Relaxed structures from a DFT study of SiHCl3 adsorbed on Ge(100)-(2×1), with one Cl on each dimer atom

They can include metastable forms and reference structures, such as a clean host or a free molecule. Learned potentials proposed many of the starting structures, and made any amorphous part.

A slab (Cl11Ge56H17Si), relaxed in r2SCAN+rVV10 with the first 32 atoms held:
85
Lattice="11.3135 0 0 0 11.3135 0 0 0 32" pbc="T T F"
H 3.676 0.848 5.005
H 9.331 0.846 5
H 4.809 1.98 5.005
H 10.467 1.982 5
H 0.846 3.675 5
H 6.505 3.676 5.005
H 1.982 4.811 5
H 7.637 4.809 5.005
H 3.675 6.503 5
H 9.333 6.505 5.005
H 4.811 7.639 5
H 10.465 7.637 5.005
H 0.848 9.333 5.005
H 6.503 9.331 5
H 1.98 10.465 5.005
H 7.639 10.467 5
Ge 2.828 0 5.937
Ge 8.485 0 5.937
Ge 0 2.828 5.937
Ge 5.657 2.828 5.937
Ge 2.828 5.657 5.937
Ge 8.485 5.657 5.937
Ge 0 8.485 5.937
Ge 5.657 8.485 5.937
Ge 1.414 1.414 7.351
Ge 7.071 1.414 7.351
Ge 4.243 4.243 7.351
Ge 9.899 4.243 7.351
Ge 1.414 7.071 7.351
Ge 7.071 7.071 7.351
Ge 4.243 9.899 7.351
Ge 9.899 9.899 7.351
Ge 11.294 0.019 8.758
Ge 2.809 2.848 8.757
Ge 8.505 2.808 8.757
Ge 0.019 5.638 8.758
Ge 5.637 5.676 8.758
Ge 2.847 8.466 8.757
Ge 8.466 8.504 8.758
Ge 5.677 11.294 8.757
Ge 4.244 1.415 10.091
Ge 7.07 4.241 10.091
Ge 9.9 7.072 10.094
Ge 1.414 9.899 10.094
Ge 9.899 1.414 10.243
Ge 1.414 4.244 10.242
Ge 4.241 7.071 10.242
Ge 7.072 9.9 10.243
Ge 2.831 0.001 11.463
Ge 5.657 2.828 11.468
Ge 8.485 5.654 11.463
Ge -0.001 8.486 11.471
Ge 8.485 0.001 11.698
Ge 0 2.829 11.695
Ge 2.828 5.657 11.698
Ge 5.656 8.485 11.695
Ge 1.481 1.353 13.002
Ge 7.008 1.478 13.011
Ge 4.306 4.179 13.01
Ge 9.834 4.305 13.007
Ge 7.132 7.004 13.002
Ge 1.351 7.135 13.013
Ge 9.961 9.838 13.014
Ge 4.181 9.965 13.007
Ge 5.135 0.523 14.265
Ge 3.351 2.306 14.263
Ge 7.963 3.351 14.265
Ge 6.179 5.135 14.263
Ge 10.789 6.177 14.263
Ge 9.001 7.96 14.258
Ge 2.309 9.01 14.262
Ge 0.526 10.798 14.258
Cl 5.655 0.003 16.284
Cl 0.005 0.054 16.268
Cl 2.828 2.828 16.281
Cl 8.482 2.83 16.285
Cl 11.303 5.635 16.28
Cl 5.657 5.657 16.282
Cl 2.851 8.496 16.28
Cl 8.432 8.481 16.268
H 11.274 8.526 17.499
Si 11.119 8.683 18.945
Cl 9.709 10.092 19.343
Cl 10.544 6.912 19.754
Cl 1.577 9.262 19.752

A slab (Cl11Ge56H17Si), relaxed in r2SCAN+rVV10 with the first 32 atoms held:
85
Lattice="11.3135 0 0 0 11.3135 0 0 0 32" pbc="T T F"
H 3.676 0.848 5.005
H 9.331 0.846 5
H 4.809 1.98 5.005
H 10.467 1.982 5
H 0.846 3.675 5
H 6.505 3.676 5.005
H 1.982 4.811 5
H 7.637 4.809 5.005
H 3.675 6.503 5
H 9.333 6.505 5.005
H 4.811 7.639 5
H 10.465 7.637 5.005
H 0.848 9.333 5.005
H 6.503 9.331 5
H 1.98 10.465 5.005
H 7.639 10.467 5
Ge 2.828 0 5.937
Ge 8.485 0 5.937
Ge 0 2.828 5.937
Ge 5.657 2.828 5.937
Ge 2.828 5.657 5.937
Ge 8.485 5.657 5.937
Ge 0 8.485 5.937
Ge 5.657 8.485 5.937
Ge 1.414 1.414 7.351
Ge 7.071 1.414 7.351
Ge 4.243 4.243 7.351
Ge 9.899 4.243 7.351
Ge 1.414 7.071 7.351
Ge 7.071 7.071 7.351
Ge 4.243 9.899 7.351
Ge 9.899 9.899 7.351
Ge 11.294 0.02 8.757
Ge 2.808 2.848 8.757
Ge 8.505 2.809 8.757
Ge 0.019 5.637 8.757
Ge 5.638 5.676 8.758
Ge 2.847 8.466 8.757
Ge 8.466 8.504 8.757
Ge 5.676 11.294 8.757
Ge 4.242 1.414 10.093
Ge 7.073 4.243 10.094
Ge 9.899 7.07 10.094
Ge 1.415 9.902 10.093
Ge 9.901 1.416 10.243
Ge 1.413 4.241 10.242
Ge 4.242 7.07 10.241
Ge 7.071 9.899 10.241
Ge 2.828 0.002 11.47
Ge 5.657 2.828 11.465
Ge 8.487 5.656 11.47
Ge 0 8.486 11.464
Ge 8.486 0.001 11.694
Ge 0 2.828 11.701
Ge 2.827 5.655 11.694
Ge 5.656 8.485 11.693
Ge 1.476 1.35 13.016
Ge 7.007 1.476 13.005
Ge 4.304 4.178 13.005
Ge 9.836 4.304 13.018
Ge 7.131 7.008 13.007
Ge 1.349 7.133 13.004
Ge 9.961 9.836 13.005
Ge 4.179 9.96 13.007
Ge 5.138 0.517 14.26
Ge 3.359 2.302 14.26
Ge 7.954 3.351 14.26
Ge 6.173 5.136 14.26
Ge 10.788 6.188 14.26
Ge 9.002 7.967 14.26
Ge 2.308 9.001 14.26
Ge 0.523 10.782 14.259
Cl 5.659 0 16.281
Cl 2.878 2.842 16.287
Cl 8.446 2.842 16.291
Cl 0.016 5.715 16.288
Cl 5.657 5.655 16.281
Cl 2.829 8.484 16.28
Cl 8.486 8.486 16.28
Cl 0.012 11.277 16.289
H 11.297 2.834 17.456
Si 0.132 2.981 18.905
Cl 1.547 4.384 19.308
Cl 0.697 1.203 19.705
Cl 9.672 3.562 19.707

A slab (Cl11Ge56H17Si), relaxed in r2SCAN+rVV10 with the first 32 atoms held:
85
Lattice="11.3135 0 0 0 11.3135 0 0 0 32" pbc="T T F"
H 3.676 0.848 5.005
H 9.331 0.846 5
H 4.809 1.98 5.005
H 10.467 1.982 5
H 0.846 3.675 5
H 6.505 3.676 5.005
H 1.982 4.811 5
H 7.637 4.809 5.005
H 3.675 6.503 5
H 9.333 6.505 5.005
H 4.811 7.639 5
H 10.465 7.637 5.005
H 0.848 9.333 5.005
H 6.503 9.331 5
H 1.98 10.465 5.005
H 7.639 10.467 5
Ge 2.828 0 5.937
Ge 8.485 0 5.937
Ge 0 2.828 5.937
Ge 5.657 2.828 5.937
Ge 2.828 5.657 5.937
Ge 8.485 5.657 5.937
Ge 0 8.485 5.937
Ge 5.657 8.485 5.937
Ge 1.414 1.414 7.351
Ge 7.071 1.414 7.351
Ge 4.243 4.243 7.351
Ge 9.899 4.243 7.351
Ge 1.414 7.071 7.351
Ge 7.071 7.071 7.351
Ge 4.243 9.899 7.351
Ge 9.899 9.899 7.351
Ge 11.294 0.02 8.757
Ge 2.809 2.848 8.756
Ge 8.505 2.809 8.758
Ge 0.019 5.637 8.758
Ge 5.639 5.676 8.758
Ge 2.849 8.465 8.757
Ge 8.466 8.503 8.757
Ge 5.676 11.293 8.758
Ge 4.241 1.414 10.092
Ge 7.072 4.243 10.095
Ge 9.899 7.07 10.094
Ge 1.416 9.901 10.091
Ge 9.9 1.415 10.242
Ge 1.415 4.242 10.243
Ge 4.244 7.07 10.243
Ge 7.071 9.897 10.243
Ge 2.829 0 11.468
Ge 5.654 2.828 11.465
Ge 8.486 5.656 11.471
Ge 0.002 8.488 11.462
Ge 0.002 2.827 11.698
Ge 2.83 5.656 11.695
Ge 5.658 8.484 11.699
Ge 8.486 11.312 11.694
Ge 1.478 1.35 13.011
Ge 7.005 1.474 13.002
Ge 4.306 4.177 13.01
Ge 9.838 4.304 13.012
Ge 7.135 7.006 13.015
Ge 1.353 7.138 13
Ge 9.966 9.836 13.006
Ge 4.18 9.962 13.009
Ge 5.135 0.521 14.263
Ge 3.351 2.304 14.266
Ge 7.962 3.342 14.256
Ge 6.18 5.129 14.266
Ge 10.8 6.181 14.258
Ge 9.011 7.965 14.262
Ge 2.307 9.006 14.262
Ge 0.523 10.79 14.265
Cl 5.658 -0.001 16.281
Cl 2.831 2.821 16.286
Cl 8.487 2.779 16.266
Cl 5.653 5.637 16.29
Cl 0.067 5.656 16.264
Cl 2.831 8.481 16.28
Cl 8.493 8.515 16.276
Cl 0.003 11.309 16.285
H 8.55 5.628 17.512
Si 8.784 5.526 18.952
Cl 10.069 3.998 19.341
Cl 9.59 7.261 19.634
Cl 7.016 5.174 19.888

A slab (Cl11Ge56H17Si), relaxed in r2SCAN+rVV10 with the first 32 atoms held:
85
Lattice="11.3135 0 0 0 11.3135 0 0 0 32" pbc="T T F"
H 3.676 0.848 5.005
H 9.331 0.846 5
H 4.809 1.98 5.005
H 10.467 1.982 5
H 0.846 3.675 5
H 6.505 3.676 5.005
H 1.982 4.811 5
H 7.637 4.809 5.005
H 3.675 6.503 5
H 9.333 6.505 5.005
H 4.811 7.639 5
H 10.465 7.637 5.005
H 0.848 9.333 5.005
H 6.503 9.331 5
H 1.98 10.465 5.005
H 7.639 10.467 5
Ge 2.828 0 5.937
Ge 8.485 0 5.937
Ge 0 2.828 5.937
Ge 5.657 2.828 5.937
Ge 2.828 5.657 5.937
Ge 8.485 5.657 5.937
Ge 0 8.485 5.937
Ge 5.657 8.485 5.937
Ge 1.414 1.414 7.351
Ge 7.071 1.414 7.351
Ge 4.243 4.243 7.351
Ge 9.899 4.243 7.351
Ge 1.414 7.071 7.351
Ge 7.071 7.071 7.351
Ge 4.243 9.899 7.351
Ge 9.899 9.899 7.351
Ge 11.294 0.019 8.758
Ge 2.809 2.848 8.758
Ge 8.505 2.809 8.757
Ge 0.019 5.638 8.757
Ge 5.638 5.676 8.758
Ge 2.848 8.466 8.756
Ge 8.466 8.505 8.758
Ge 5.676 11.294 8.756
Ge 4.242 1.412 10.091
Ge 7.072 4.241 10.093
Ge 9.901 7.071 10.094
Ge 1.416 9.899 10.093
Ge 9.899 1.416 10.243
Ge 1.412 4.243 10.242
Ge 4.241 7.072 10.242
Ge 7.071 9.902 10.242
Ge 2.828 0.001 11.468
Ge 5.658 2.823 11.464
Ge 8.486 5.656 11.467
Ge 0.004 8.484 11.467
Ge 8.485 0.004 11.696
Ge 11.312 2.83 11.7
Ge 2.825 5.658 11.695
Ge 5.655 8.488 11.694
Ge 1.478 1.353 13.011
Ge 7.009 1.478 13.015
Ge 4.304 4.177 12.996
Ge 9.834 4.308 13.015
Ge 7.133 7.012 13.001
Ge 1.351 7.133 13.016
Ge 9.966 9.84 13.002
Ge 4.179 9.963 13.01
Ge 6.171 5.14 14.245
Ge 5.134 0.522 14.266
Ge 3.353 2.309 14.263
Ge 7.956 3.359 14.267
Ge 10.784 6.186 14.267
Ge 9.004 7.972 14.252
Ge 2.308 9.008 14.268
Ge 0.523 10.791 14.262
Cl 11.307 0.003 16.28
Cl 2.831 2.838 16.281
Cl 8.456 2.862 16.299
Cl 5.599 5.659 16.25
Cl 11.285 5.679 16.298
Cl 2.84 8.492 16.287
Cl 8.47 8.512 16.261
Cl 5.651 11.31 16.288
Cl 5.894 8.349 18.809
Cl 8.231 5.986 18.982
Cl 5.093 5.293 19.812
Si 6.541 6.718 19.835
H 6.823 7.101 21.221
